Relaxed structures: P-4m2 AlInAs2(100) [zincblende (110)] on R-3m Ge4As2Te7(0001)

6 cells of AlInAs2(100) on 10 of Ge4As2Te7(0001), with [011] along [10-10]; the film is strained by +1.9% and −0.5% in the plane and −0.2% along its normal. The learned potential PET-MAD placed the film on the substrate, for up to three pairs of terminations. DFT then relaxed up to 6 Å on each side of the interface, with the rest of the substrate held and the rest of the film rigid, and the same atoms of each slab alone.

The interface (36 Al, 92 As, 40 Ge, 36 In and 70 Te atoms), relaxed in r2SCAN+rVV10:
274
Lattice="0 7.1746 0 -20.7114 0 0 0 0 60.48" pbc="T T F"
Te -16.568 0.001 7.182
Te -12.425 0.001 7.182
Te -8.283 0.001 7.182
Te -4.141 0.001 7.182
Te 0.001 0.001 7.182
Te -18.639 3.588 7.182
Te -14.497 3.588 7.182
Te -10.354 3.588 7.182
Te -6.212 3.588 7.182
Te -2.07 3.588 7.182
As -16.568 2.392 8.718
As -12.426 2.392 8.718
As -8.284 2.392 8.718
As -4.141 2.392 8.718
As 0.001 2.392 8.718
As -18.64 5.979 8.718
As -14.497 5.979 8.718
As -10.355 5.979 8.718
As -6.213 5.979 8.718
As -2.07 5.979 8.718
Te -18.636 1.198 10.554
Te -14.494 1.198 10.554
Te -10.351 1.198 10.554
Te -6.209 1.198 10.554
Te -2.067 1.198 10.554
Te -20.707 4.785 10.554
Te -16.565 4.785 10.554
Te -12.422 4.785 10.554
Te -8.28 4.785 10.554
Te -4.138 4.785 10.554
Ge -16.569 0 12.219
Ge -12.427 0 12.219
Ge -8.285 0 12.219
Ge -4.142 0 12.219
Ge 0 0 12.219
Ge -18.64 3.587 12.219
Ge -14.498 3.587 12.219
Ge -10.356 3.587 12.219
Ge -6.213 3.587 12.219
Ge -2.071 3.587 12.219
Te -16.569 2.392 14.014
Te -12.427 2.392 14.014
Te -8.285 2.392 14.014
Te -4.142 2.392 14.014
Te 0 2.392 14.014
Te -18.64 5.979 14.014
Te -14.498 5.979 14.014
Te -10.356 5.979 14.014
Te -6.213 5.979 14.014
Te -2.071 5.979 14.014
Ge -18.64 1.196 15.727
Ge -14.498 1.196 15.727
Ge -10.356 1.196 15.727
Ge -6.213 1.196 15.727
Ge -2.071 1.196 15.727
Ge -16.569 4.783 15.727
Ge -12.427 4.783 15.727
Ge -8.285 4.783 15.727
Ge -4.142 4.783 15.727
Ge 0 4.783 15.727
Te -16.569 0 17.488
Te -12.427 0 17.488
Te -8.285 0 17.488
Te -4.142 0 17.488
Te 0 0 17.488
Te -18.64 3.587 17.488
Te -14.498 3.587 17.488
Te -10.356 3.587 17.488
Te -6.213 3.587 17.488
Te -2.071 3.587 17.488
Ge -16.569 2.392 19.248
Ge -12.427 2.392 19.248
Ge -8.285 2.392 19.248
Ge -4.142 2.392 19.248
Ge 0 2.392 19.248
Ge -18.64 5.979 19.248
Ge -14.498 5.979 19.248
Ge -10.356 5.979 19.248
Ge -6.213 5.979 19.248
Ge -2.071 5.979 19.248
Te -18.64 1.196 20.961
Te -14.498 1.196 20.961
Te -10.356 1.196 20.961
Te -6.213 1.196 20.961
Te -2.071 1.196 20.961
Te -16.569 4.783 20.961
Te -12.427 4.783 20.961
Te -8.285 4.783 20.961
Te -4.142 4.783 20.961
Te 0 4.783 20.961
Ge -16.569 0 22.757
Ge -12.427 0 22.757
Ge -8.285 0 22.757
Ge -4.142 0 22.757
Ge 0 0 22.757
Ge -18.64 3.587 22.757
Ge -14.498 3.587 22.757
Ge -10.356 3.587 22.757
Ge -6.213 3.587 22.757
Ge -2.071 3.587 22.757
Te -14.501 6.016 24.323
Te -20.663 2.361 24.395
Te -16.596 2.368 24.398
Te -18.668 6.018 24.376
Te -6.206 6 24.384
Te -2.11 5.952 24.42
Te -12.464 2.445 24.461
Te -8.3 2.416 24.493
Te -4.173 2.435 24.488
Te -10.348 6.017 24.469
As -3.945 4.746 26.11
As -10.157 1.318 26.171
As -2.033 1.256 26.21
As -12.486 4.693 26.207
As -18.733 1.069 26.251
As -16.484 4.453 26.276
As -0.036 4.851 26.288
As -8.393 4.963 26.267
As -14.48 1.164 26.386
As -6.185 1.363 26.639
Te -1.984 3.552 27.678
Te -10.416 3.771 27.705
Te -8.392 0.049 27.84
Te -3.966 0.142 27.85
Te -14.499 3.522 27.816
Te -16.62 6.975 27.795
Te -0.014 7.08 27.805
Te -18.271 3.469 28.032
Te -12.608 0.213 28.063
Te -6.305 3.504 28.249
As -20.19 2.412 30.332
As -16.292 0.314 30.414
As -9.571 2.243 30.393
As -12.956 4.676 30.386
As -2.77 4.881 30.41
As -6.253 7.095 30.358
Al -17.694 2.449 30.537
Al -13.753 6.996 30.539
Al -7.11 2.226 30.631
Al -3.86 7.024 30.782
Al -10.619 4.355 30.964
Al -0.446 4.542 31.016
In -17.38 6.006 32.433
In -0.248 1.226 32.533
As -16.616 3.504 32.498
In -13.953 3.541 32.499
In -3.66 3.639 32.548
In -7.067 5.959 32.542
As -13.123 1.051 32.574
In -10.48 1.13 32.559
As -2.863 1.147 32.602
As -6.27 3.466 32.588
As -20.02 5.952 32.618
As -9.685 5.82 32.654
As -16.471 0.103 34.567
As -6.119 0.072 34.628
Al -17.437 2.406 34.598
Al -7.062 2.36 34.639
As -19.933 2.484 34.608
As -9.559 2.45 34.636
As -13.039 4.833 34.611
Al -0.157 4.778 34.646
As -2.653 4.887 34.63
Al -13.964 7.134 34.623
Al -3.634 7.165 34.643
Al -10.537 4.724 34.674
As -13.169 1.084 36.69
As -2.813 1.084 36.69
In -10.53 1.184 36.691
In -0.174 1.184 36.691
As -16.621 3.475 36.69
As -6.265 3.475 36.69
In -13.981 3.576 36.691
In -3.626 3.576 36.691
As -20.073 5.867 36.69
As -9.717 5.867 36.69
In -17.433 5.968 36.691
In -7.077 5.968 36.691
As -16.465 0.088 38.756
As -6.109 0.088 38.756
Al -17.422 2.374 38.756
Al -7.067 2.374 38.756
As -19.917 2.479 38.756
As -9.561 2.479 38.756
Al -10.519 4.766 38.756
Al -0.163 4.766 38.756
As -13.013 4.871 38.756
As -2.657 4.871 38.756
Al -13.971 7.157 38.756
Al -3.615 7.157 38.756
As -13.169 1.084 40.82
As -2.813 1.084 40.82
In -10.53 1.184 40.821
In -0.174 1.184 40.821
As -16.621 3.475 40.82
As -6.265 3.475 40.82
In -13.981 3.576 40.821
In -3.626 3.576 40.821
As -20.073 5.867 40.82
As -9.717 5.867 40.82
In -17.433 5.968 40.821
In -7.077 5.968 40.821
As -16.465 0.088 42.886
As -6.109 0.088 42.886
Al -17.422 2.374 42.886
Al -7.067 2.374 42.886
As -19.917 2.479 42.886
As -9.561 2.479 42.886
Al -10.519 4.766 42.886
Al -0.163 4.766 42.886
As -13.013 4.871 42.886
As -2.657 4.871 42.886
Al -13.971 7.157 42.886
Al -3.615 7.157 42.886
As -13.169 1.084 44.95
As -2.813 1.084 44.95
In -10.53 1.184 44.951
In -0.174 1.184 44.951
As -16.621 3.475 44.95
As -6.265 3.475 44.95
In -13.981 3.576 44.951
In -3.626 3.576 44.951
As -20.073 5.867 44.95
As -9.717 5.867 44.95
In -17.433 5.968 44.951
In -7.077 5.968 44.951
As -16.465 0.088 47.016
As -6.109 0.088 47.016
Al -17.422 2.374 47.016
Al -7.067 2.374 47.016
As -19.917 2.479 47.016
As -9.561 2.479 47.016
Al -10.519 4.766 47.016
Al -0.163 4.766 47.016
As -13.013 4.871 47.016
As -2.657 4.871 47.016
Al -13.971 7.157 47.016
Al -3.615 7.157 47.016
As -13.184 1.058 49.092
As -2.828 1.058 49.092
In -10.537 1.172 49.056
In -0.181 1.172 49.056
As -16.635 3.45 49.092
As -6.28 3.45 49.092
In -13.989 3.564 49.056
In -3.633 3.564 49.056
As -20.087 5.841 49.092
As -9.732 5.841 49.092
In -17.441 5.955 49.056
In -7.085 5.955 49.056
As -16.458 0.081 51.149
As -6.102 0.081 51.149
As -19.91 2.472 51.149
As -9.554 2.472 51.149
As -13.006 4.864 51.149
As -2.65 4.864 51.149
Al -17.414 2.364 51.206
Al -7.058 2.364 51.206
Al -10.51 4.755 51.206
Al -0.154 4.755 51.206
Al -13.962 7.147 51.206
Al -3.606 7.147 51.206
In -10.787 0.829 52.734
In -0.431 0.829 52.734
In -14.238 3.221 52.734
In -3.883 3.221 52.734
In -17.69 5.612 52.734
In -7.335 5.612 52.734
As -13.29 0.904 53.377
As -2.934 0.904 53.377
As -16.742 3.296 53.377
As -6.386 3.296 53.377
As -20.194 5.687 53.377
As -9.838 5.687 53.377

The strained slab of P-4m2 AlInAs2(100) [zincblende (110)] alone (36 Al, 72 As and 36 In atoms), relaxed in r2SCAN+rVV10:
144
Lattice="0 7.1746 0 -20.7114 0 0 0 0 38.4" pbc="T T F"
As -20.012 2.352 7.605
As -9.657 2.353 7.606
As -13.109 4.745 7.605
As -2.752 4.744 7.606
As -16.561 7.135 7.605
As -6.204 7.136 7.606
Al -17.674 2.029 8.357
Al -7.318 2.03 8.356
Al -10.771 4.421 8.357
Al -0.413 4.42 8.356
Al -14.222 6.814 8.356
Al -3.866 6.812 8.357
In -10.528 1.196 9.833
In -0.171 1.195 9.833
In -13.979 3.587 9.833
In -3.623 3.587 9.833
In -17.431 5.979 9.833
In -7.075 5.979 9.833
As -13.168 1.091 10.006
As -2.811 1.09 10.006
As -16.619 3.482 10.006
As -6.263 3.482 10.006
As -20.071 5.873 10.006
As -9.716 5.874 10.006
As -16.502 0.053 11.989
As -6.146 0.054 11.99
As -19.953 2.445 11.989
As -9.598 2.445 11.99
As -13.05 4.837 11.99
As -2.694 4.837 11.989
Al -17.449 2.354 12.051
Al -7.093 2.354 12.051
Al -10.545 4.746 12.051
Al -0.189 4.746 12.051
Al -13.997 7.138 12.051
Al -3.641 7.137 12.051
As -13.187 1.072 14.088
As -2.831 1.072 14.088
In -10.547 1.172 14.089
In -0.191 1.172 14.089
As -16.638 3.463 14.088
As -6.283 3.463 14.088
In -13.999 3.564 14.089
In -3.643 3.564 14.089
As -20.09 5.855 14.088
As -9.735 5.855 14.088
In -17.451 5.955 14.089
In -7.095 5.955 14.089
As -16.483 0.076 16.154
As -6.127 0.076 16.154
Al -17.44 2.362 16.154
Al -7.084 2.362 16.154
As -19.934 2.467 16.154
As -9.579 2.467 16.154
Al -10.536 4.754 16.154
Al -0.181 4.754 16.154
As -13.031 4.859 16.154
As -2.675 4.859 16.154
Al -13.988 7.145 16.154
Al -3.633 7.145 16.154
As -13.187 1.072 18.218
As -2.831 1.072 18.218
In -10.547 1.172 18.219
In -0.191 1.172 18.219
As -16.638 3.463 18.218
As -6.283 3.463 18.218
In -13.999 3.564 18.219
In -3.643 3.564 18.219
As -20.09 5.855 18.218
As -9.735 5.855 18.218
In -17.451 5.955 18.219
In -7.095 5.955 18.219
As -16.483 0.076 20.284
As -6.127 0.076 20.284
Al -17.44 2.362 20.284
Al -7.084 2.362 20.284
As -19.934 2.467 20.284
As -9.579 2.467 20.284
Al -10.536 4.754 20.284
Al -0.181 4.754 20.284
As -13.031 4.859 20.284
As -2.675 4.859 20.284
Al -13.988 7.145 20.284
Al -3.633 7.145 20.284
As -13.187 1.072 22.348
As -2.831 1.072 22.348
In -10.547 1.172 22.349
In -0.191 1.172 22.349
As -16.638 3.463 22.348
As -6.283 3.463 22.348
In -13.999 3.564 22.349
In -3.643 3.564 22.349
As -20.09 5.855 22.348
As -9.735 5.855 22.348
In -17.451 5.955 22.349
In -7.095 5.955 22.349
As -16.483 0.076 24.414
As -6.127 0.076 24.414
Al -17.44 2.362 24.414
Al -7.084 2.362 24.414
As -19.934 2.467 24.414
As -9.579 2.467 24.414
Al -10.536 4.754 24.414
Al -0.181 4.754 24.414
As -13.031 4.859 24.414
As -2.675 4.859 24.414
Al -13.988 7.145 24.414
Al -3.633 7.145 24.414
As -13.201 1.046 26.489
As -2.845 1.046 26.489
In -10.555 1.16 26.454
In -0.199 1.16 26.454
As -16.653 3.438 26.489
As -6.297 3.438 26.489
In -14.007 3.552 26.454
In -3.651 3.552 26.454
As -20.105 5.829 26.489
As -9.749 5.829 26.489
In -17.459 5.943 26.454
In -7.103 5.943 26.454
As -16.476 0.069 28.547
As -6.12 0.069 28.547
As -19.928 2.46 28.547
As -9.572 2.46 28.547
As -13.024 4.852 28.547
As -2.668 4.852 28.547
Al -17.431 2.352 28.604
Al -7.076 2.352 28.604
Al -10.528 4.743 28.604
Al -0.172 4.743 28.604
Al -13.98 7.135 28.604
Al -3.624 7.135 28.604
In -10.804 0.817 30.131
In -0.449 0.817 30.131
In -14.256 3.209 30.131
In -3.9 3.209 30.131
In -17.708 5.6 30.131
In -7.352 5.6 30.131
As -13.307 0.892 30.775
As -2.952 0.892 30.775
As -16.759 3.284 30.775
As -6.404 3.284 30.775
As -20.211 5.675 30.775
As -9.855 5.675 30.775

The interface (36 Al, 92 As, 40 Ge, 36 In and 70 Te atoms), relaxed in r2SCAN+rVV10:
274
Lattice="0 7.1746 0 -20.7114 0 0 0 0 60.48" pbc="T T F"
Te -16.568 0.001 6.929
Te -12.425 0.001 6.929
Te -8.283 0.001 6.929
Te -4.141 0.001 6.929
Te 0.001 0.001 6.929
Te -18.639 3.588 6.929
Te -14.497 3.588 6.929
Te -10.354 3.588 6.929
Te -6.212 3.588 6.929
Te -2.07 3.588 6.929
As -16.568 2.392 8.466
As -12.426 2.392 8.466
As -8.284 2.392 8.466
As -4.141 2.392 8.466
As 0.001 2.392 8.466
As -18.64 5.979 8.466
As -14.497 5.979 8.466
As -10.355 5.979 8.466
As -6.213 5.979 8.466
As -2.07 5.979 8.466
Te -18.636 1.198 10.301
Te -14.494 1.198 10.301
Te -10.351 1.198 10.301
Te -6.209 1.198 10.301
Te -2.067 1.198 10.301
Te -20.707 4.785 10.301
Te -16.565 4.785 10.301
Te -12.422 4.785 10.301
Te -8.28 4.785 10.301
Te -4.138 4.785 10.301
Ge -16.569 0 11.966
Ge -12.427 0 11.966
Ge -8.285 0 11.966
Ge -4.142 0 11.966
Ge 0 0 11.966
Ge -18.64 3.587 11.966
Ge -14.498 3.587 11.966
Ge -10.356 3.587 11.966
Ge -6.213 3.587 11.966
Ge -2.071 3.587 11.966
Te -16.569 2.392 13.762
Te -12.427 2.392 13.762
Te -8.285 2.392 13.762
Te -4.142 2.392 13.762
Te 0 2.392 13.762
Te -18.64 5.979 13.762
Te -14.498 5.979 13.762
Te -10.356 5.979 13.762
Te -6.213 5.979 13.762
Te -2.071 5.979 13.762
Ge -18.64 1.196 15.474
Ge -14.498 1.196 15.474
Ge -10.356 1.196 15.474
Ge -6.213 1.196 15.474
Ge -2.071 1.196 15.474
Ge -16.569 4.783 15.474
Ge -12.427 4.783 15.474
Ge -8.285 4.783 15.474
Ge -4.142 4.783 15.474
Ge 0 4.783 15.474
Te -16.569 0 17.235
Te -12.427 0 17.235
Te -8.285 0 17.235
Te -4.142 0 17.235
Te 0 0 17.235
Te -18.64 3.587 17.235
Te -14.498 3.587 17.235
Te -10.356 3.587 17.235
Te -6.213 3.587 17.235
Te -2.071 3.587 17.235
Ge -16.569 2.392 18.995
Ge -12.427 2.392 18.995
Ge -8.285 2.392 18.995
Ge -4.142 2.392 18.995
Ge 0 2.392 18.995
Ge -18.64 5.979 18.995
Ge -14.498 5.979 18.995
Ge -10.356 5.979 18.995
Ge -6.213 5.979 18.995
Ge -2.071 5.979 18.995
Te -18.64 1.196 20.708
Te -14.498 1.196 20.708
Te -10.356 1.196 20.708
Te -6.213 1.196 20.708
Te -2.071 1.196 20.708
Te -16.569 4.783 20.708
Te -12.427 4.783 20.708
Te -8.285 4.783 20.708
Te -4.142 4.783 20.708
Te 0 4.783 20.708
Ge -16.569 0 22.504
Ge -12.427 0 22.504
Ge -8.285 0 22.504
Ge -4.142 0 22.504
Ge 0 0 22.504
Ge -18.64 3.587 22.504
Ge -14.498 3.587 22.504
Ge -10.356 3.587 22.504
Ge -6.213 3.587 22.504
Ge -2.071 3.587 22.504
Te -8.297 2.389 24.064
Te -6.205 6.03 24.091
Te -20.684 2.409 24.175
Te -12.438 2.407 24.189
Te -4.147 2.42 24.194
Te -14.482 5.954 24.17
Te -10.391 5.951 24.16
Te -2.067 6.002 24.195
Te -16.565 2.349 24.312
Te -18.641 6.017 24.304
As -18.473 1.2 25.942
As -8.264 4.767 25.905
As -10.301 1.127 26.009
As -6.233 1.169 25.968
As -4.185 4.686 25.981
As -12.328 4.77 26.02
As -2.163 1.196 26.1
As -14.499 1.302 26.092
As -16.549 4.868 26.117
As -0.117 4.88 26.283
Te -10.209 3.572 27.418
Te -4.249 0.126 27.502
Te -6.245 3.615 27.51
Te -8.281 7.07 27.496
Te -16.529 0.022 27.564
Te -2.254 3.591 27.62
Te -18.609 3.767 27.647
Te -12.232 7.17 27.634
Te -14.473 3.543 27.674
Te -0.258 7.146 27.847
As -14.422 6.079 30.431
As -17.826 1.277 30.482
As -7.44 1.334 30.487
As -0.522 3.642 30.462
As -3.968 5.98 30.516
As -10.953 3.708 30.57
In -1.352 6.102 30.693
In -18.685 3.679 30.869
In -11.868 6.115 30.874
In -4.901 1.168 31.003
In -15.298 1.274 30.999
In -8.402 3.661 31.05
Al -18.513 0.354 32.633
Al -8.156 0.363 32.622
As -0.295 0.418 32.586
As -10.665 0.469 32.616
Al -1.213 2.725 32.617
As -3.715 2.793 32.644
As -17.56 5.236 32.628
Al -15.073 5.151 32.615
Al -11.622 2.764 32.706
As -14.113 2.861 32.664
Al -4.644 5.084 32.671
As -7.16 5.262 32.652
As -17.729 1.418 34.729
As -7.363 1.419 34.722
In -15.095 1.527 34.731
In -4.715 1.508 34.726
As -0.454 3.802 34.719
In -18.528 3.922 34.708
In -8.159 3.925 34.72
As -14.267 6.205 34.714
As -3.889 6.188 34.743
In -11.626 6.327 34.705
In -1.247 6.311 34.688
As -10.801 3.832 34.761
Al -18.52 0.321 36.784
Al -8.164 0.321 36.784
As -10.658 0.426 36.785
As -0.303 0.426 36.785
Al -11.616 2.713 36.784
Al -1.26 2.713 36.784
As -14.11 2.818 36.785
As -3.755 2.818 36.785
Al -15.068 5.104 36.784
Al -4.712 5.104 36.784
As -17.562 5.21 36.785
As -7.207 5.21 36.785
As -17.718 1.422 38.849
As -7.362 1.422 38.849
In -15.079 1.523 38.85
In -4.723 1.523 38.85
As -10.814 3.814 38.849
As -0.459 3.814 38.849
In -18.531 3.914 38.85
In -8.175 3.914 38.85
As -14.266 6.205 38.849
As -3.91 6.205 38.849
In -11.627 6.306 38.85
In -1.271 6.306 38.85
Al -18.52 0.321 40.914
Al -8.164 0.321 40.914
As -10.658 0.426 40.915
As -0.303 0.426 40.915
Al -11.616 2.713 40.914
Al -1.26 2.713 40.914
As -14.11 2.818 40.915
As -3.755 2.818 40.915
Al -15.068 5.104 40.914
Al -4.712 5.104 40.914
As -17.562 5.21 40.915
As -7.207 5.21 40.915
As -17.718 1.422 42.979
As -7.362 1.422 42.979
In -15.079 1.523 42.98
In -4.723 1.523 42.98
As -10.814 3.814 42.979
As -0.459 3.814 42.979
In -18.531 3.914 42.98
In -8.175 3.914 42.98
As -14.266 6.205 42.979
As -3.91 6.205 42.979
In -11.627 6.306 42.98
In -1.271 6.306 42.98
Al -18.52 0.321 45.044
Al -8.164 0.321 45.044
As -10.658 0.426 45.045
As -0.303 0.426 45.045
Al -11.616 2.713 45.044
Al -1.26 2.713 45.044
As -14.11 2.818 45.045
As -3.755 2.818 45.045
Al -15.068 5.104 45.044
Al -4.712 5.104 45.044
As -17.562 5.21 45.045
As -7.207 5.21 45.045
As -17.718 1.422 47.109
As -7.362 1.422 47.109
In -15.079 1.523 47.11
In -4.723 1.523 47.11
As -10.814 3.814 47.109
As -0.459 3.814 47.109
In -18.531 3.914 47.11
In -8.175 3.914 47.11
As -14.266 6.205 47.109
As -3.91 6.205 47.109
In -11.627 6.306 47.11
In -1.271 6.306 47.11
Al -18.53 0.308 49.148
Al -8.174 0.308 49.148
Al -11.626 2.7 49.148
Al -1.27 2.7 49.148
Al -15.078 5.091 49.148
Al -4.722 5.091 49.148
As -10.673 0.408 49.2
As -0.318 0.408 49.2
As -14.125 2.8 49.2
As -3.77 2.8 49.2
As -17.577 5.191 49.2
As -7.221 5.191 49.2
As -17.698 1.436 51.187
As -7.342 1.436 51.187
As -10.794 3.828 51.187
As -0.438 3.828 51.187
As -14.246 6.219 51.187
As -3.89 6.219 51.187
In -15.054 1.542 51.354
In -4.698 1.542 51.354
In -18.506 3.933 51.354
In -8.15 3.933 51.354
In -11.602 6.325 51.354
In -1.246 6.325 51.354
Al -11.84 2.391 52.847
Al -1.484 2.391 52.847
Al -15.292 4.782 52.847
Al -4.936 4.782 52.847
Al -18.744 7.174 52.847
Al -8.388 7.174 52.847
As -10.728 0.316 53.574
As -0.372 0.316 53.574
As -14.18 2.708 53.574
As -3.824 2.708 53.574
As -17.631 5.099 53.574
As -7.276 5.099 53.574

The strained slab of P-4m2 AlInAs2(100) [zincblende (110)] alone (36 Al, 72 As and 36 In atoms), relaxed in r2SCAN+rVV10:
144
Lattice="0 7.1746 0 -20.7114 0 0 0 0 38.4" pbc="T T F"
As -17.836 1.253 7.625
As -7.481 1.253 7.624
As -10.932 3.645 7.624
As -0.577 3.645 7.623
As -14.384 6.037 7.623
As -4.028 6.036 7.624
In -15.331 1.177 8.259
In -4.976 1.177 8.26
In -18.784 3.568 8.259
In -8.428 3.568 8.259
In -11.88 5.96 8.259
In -1.524 5.96 8.259
Al -18.512 0.33 9.797
Al -8.156 0.33 9.797
As -10.658 0.428 9.848
As -0.303 0.429 9.848
Al -11.608 2.722 9.797
Al -1.252 2.722 9.797
As -14.11 2.82 9.848
As -3.754 2.819 9.849
Al -15.059 5.113 9.797
Al -4.704 5.113 9.797
As -17.561 5.211 9.848
As -7.206 5.211 9.848
As -17.729 1.401 11.912
As -7.374 1.401 11.912
In -15.085 1.515 11.939
In -4.73 1.515 11.939
As -10.826 3.793 11.912
As -0.47 3.793 11.913
In -18.538 3.907 11.939
In -8.182 3.906 11.939
As -14.278 6.184 11.912
As -3.922 6.184 11.912
In -11.634 6.298 11.939
In -1.278 6.298 11.939
Al -18.523 0.323 13.987
Al -8.167 0.323 13.987
As -10.662 0.428 13.987
As -0.306 0.428 13.987
Al -11.619 2.714 13.987
Al -1.264 2.714 13.987
As -14.113 2.82 13.987
As -3.758 2.82 13.987
Al -15.071 5.106 13.987
Al -4.715 5.106 13.987
As -17.565 5.211 13.987
As -7.21 5.211 13.987
As -17.721 1.424 16.051
As -7.365 1.424 16.051
In -15.082 1.524 16.052
In -4.726 1.524 16.052
As -10.817 3.815 16.051
As -0.462 3.815 16.051
In -18.534 3.916 16.052
In -8.178 3.916 16.052
As -14.269 6.207 16.051
As -3.914 6.207 16.051
In -11.63 6.308 16.052
In -1.274 6.308 16.052
Al -18.523 0.323 18.117
Al -8.167 0.323 18.117
As -10.662 0.428 18.117
As -0.306 0.428 18.117
Al -11.619 2.714 18.117
Al -1.264 2.714 18.117
As -14.113 2.82 18.117
As -3.758 2.82 18.117
Al -15.071 5.106 18.117
Al -4.715 5.106 18.117
As -17.565 5.211 18.117
As -7.21 5.211 18.117
As -17.721 1.424 20.181
As -7.365 1.424 20.181
In -15.082 1.524 20.182
In -4.726 1.524 20.182
As -10.817 3.815 20.181
As -0.462 3.815 20.181
In -18.534 3.916 20.182
In -8.178 3.916 20.182
As -14.269 6.207 20.181
As -3.914 6.207 20.181
In -11.63 6.308 20.182
In -1.274 6.308 20.182
Al -18.523 0.323 22.247
Al -8.167 0.323 22.247
As -10.662 0.428 22.247
As -0.306 0.428 22.247
Al -11.619 2.714 22.247
Al -1.264 2.714 22.247
As -14.113 2.82 22.247
As -3.758 2.82 22.247
Al -15.071 5.106 22.247
Al -4.715 5.106 22.247
As -17.565 5.211 22.247
As -7.21 5.211 22.247
As -17.721 1.424 24.311
As -7.365 1.424 24.311
In -15.082 1.524 24.312
In -4.726 1.524 24.312
As -10.817 3.815 24.311
As -0.462 3.815 24.311
In -18.534 3.916 24.312
In -8.178 3.916 24.312
As -14.269 6.207 24.311
As -3.914 6.207 24.311
In -11.63 6.308 24.312
In -1.274 6.308 24.312
Al -18.533 0.31 26.35
Al -8.177 0.31 26.35
As -10.677 0.41 26.402
As -0.321 0.41 26.402
Al -11.629 2.701 26.35
Al -1.273 2.701 26.35
As -14.129 2.801 26.402
As -3.773 2.801 26.402
Al -15.081 5.093 26.35
Al -4.725 5.093 26.35
As -17.58 5.193 26.402
As -7.225 5.193 26.402
As -17.701 1.438 28.389
As -7.345 1.438 28.389
As -10.797 3.829 28.389
As -0.441 3.829 28.389
As -14.249 6.221 28.389
As -3.893 6.221 28.389
In -15.057 1.543 28.556
In -4.701 1.543 28.556
In -18.509 3.935 28.556
In -8.153 3.935 28.556
In -11.605 6.326 28.556
In -1.249 6.326 28.556
Al -18.747 0.001 30.049
Al -8.391 0.001 30.049
Al -11.843 2.392 30.049
Al -1.487 2.392 30.049
Al -15.295 4.784 30.049
Al -4.939 4.784 30.049
As -10.731 0.318 30.777
As -0.375 0.318 30.777
As -14.183 2.709 30.777
As -3.827 2.709 30.777
As -17.635 5.101 30.777
As -7.279 5.101 30.777
